Relaxed crystal structures

K2BC3N3 (P-62m), relaxed in r2SCAN:
{"group": "P-62m", "cell": {"a": 6.866, "c": 3.946}, "sites": [["K", "2d", "1/3", "2/3", 0.5], ["B", "1a", 0, 0, 0], ["C", "3f", 0.218, 0, 0], ["N", "3f", 0.39, 0, 0]]}

KBC3N3 (P-31m), relaxed in r2SCAN:
{"group": "P-31m", "cell": {"a": 7.64, "c": 6.242}, "sites": [["K", "2d", "1/3", "2/3", 0.5], ["B", "2e", 0, 0, 0.1448], ["C", "6k", 0.1944, 0, 0.2264], ["N", "6k", 0.3389, 0, 0.2817]]}

Ca2BC2N2(CN) (R3m), relaxed in r2SCAN:
{"group": "R3m", "cell": {"a": 3.993, "c": 32.501}, "sites": [["Ca", "3a", 0, 0, 0.2255], ["Ca", "3a", 0, 0, 0.7492], ["B", "3a", 0, 0, -0.0077], ["C", "3a", 0, 0, 0.0346], ["C", "3a", 0, 0, 0.9498], ["N", "3a", 0, 0, 0.0734], ["N", "3a", 0, 0, 0.9114], ["C", "3a", 0, 0, 0.4773], ["N", "3a", 0, 0, 0.5133]]}

Ca2BC2N2(CN) (Imm2), relaxed in r2SCAN:
{"group": "Imm2", "cell": {"a": 5.224, "b": 3.924, "c": 12.763}, "sites": [["Ca", "2b", 0, 0.5, 0.3214], ["Ca", "2b", 0, 0.5, 0.6704], ["B", "2a", 0, 0, -0.0039], ["C", "2a", 0, 0, 0.1043], ["C", "2a", 0, 0, 0.8879], ["N", "2a", 0, 0, 0.2023], ["N", "2a", 0, 0, 0.7898], ["C", "2a", 0, 0, 0.4642], ["N", "2a", 0, 0, 0.5554]]}

Ba2BC2N2(CN) (Imm2), relaxed in r2SCAN:
{"group": "Imm2", "cell": {"a": 5.796, "b": 4.691, "c": 13.075}, "sites": [["Ba", "2b", 0, 0.5, 0.3182], ["Ba", "2b", 0, 0.5, 0.6623], ["B", "2a", 0, 0, -0.0075], ["C", "2a", 0, 0, 0.0991], ["C", "2a", 0, 0, 0.8858], ["N", "2a", 0, 0, 0.1943], ["N", "2a", 0, 0, 0.7908], ["C", "2a", 0, 0, 0.4582], ["N", "2a", 0, 0, 0.5474]]}

Ba2BC2N2(CN) (Cm), relaxed in r2SCAN:
{"group": "Cm", "cell": {"a": 8.807, "b": 5.089, "c": 8.056, "beta": 111.56}, "sites": [["Ba", "2a", 0, 0, 0], ["Ba", "2a", 0.4764, 0, 0.4253], ["B", "2a", 0.2062, 0, 0.7152], ["C", "2a", 0.1713, 0, 0.5291], ["C", "2a", 0.2962, 0, 0.9004], ["C", "2a", 0.7237, 0, 0.1547], ["N", "2a", 0.1266, 0, 0.3677], ["N", "2a", 0.3605, 0, 0.0627], ["N", "2a", 0.7706, 0, 0.3108]]}

Ba2BC2N2(CN) (Cm), relaxed in r2SCAN:
{"group": "Cm", "cell": {"a": 9.002, "b": 5.093, "c": 7.835, "beta": 107.2}, "sites": [["Ba", "2a", 0, 0, 0], ["Ba", "2a", 0.4461, 0, 0.3929], ["B", "2a", 0.2808, 0, 0.8671], ["C", "2a", 0.1386, 0, 0.5229], ["C", "2a", 0.1642, 0, 0.6958], ["C", "2a", 0.7246, 0, 0.1619], ["N", "2a", 0.1019, 0, 0.3607], ["N", "2a", 0.3666, 0, 0.0328], ["N", "2a", 0.7584, 0, 0.3183]]}

Ba2BC2N2(CN) (Cm), relaxed in r2SCAN:
{"group": "Cm", "cell": {"a": 9.508, "b": 4.977, "c": 7.963, "beta": 108.31}, "sites": [["Ba", "2a", 0, 0, 0], ["Ba", "2a", 0.4264, 0, 0.3672], ["B", "2a", 0.2632, 0, 0.8581], ["C", "2a", 0.1097, 0, 0.3818], ["C", "2a", 0.1302, 0, 0.5453], ["C", "2a", 0.7072, 0, 0.0963], ["N", "2a", 0.1383, 0, 0.7136], ["N", "2a", 0.3678, 0, 0.0087], ["N", "2a", 0.7603, 0, 0.2505]]}
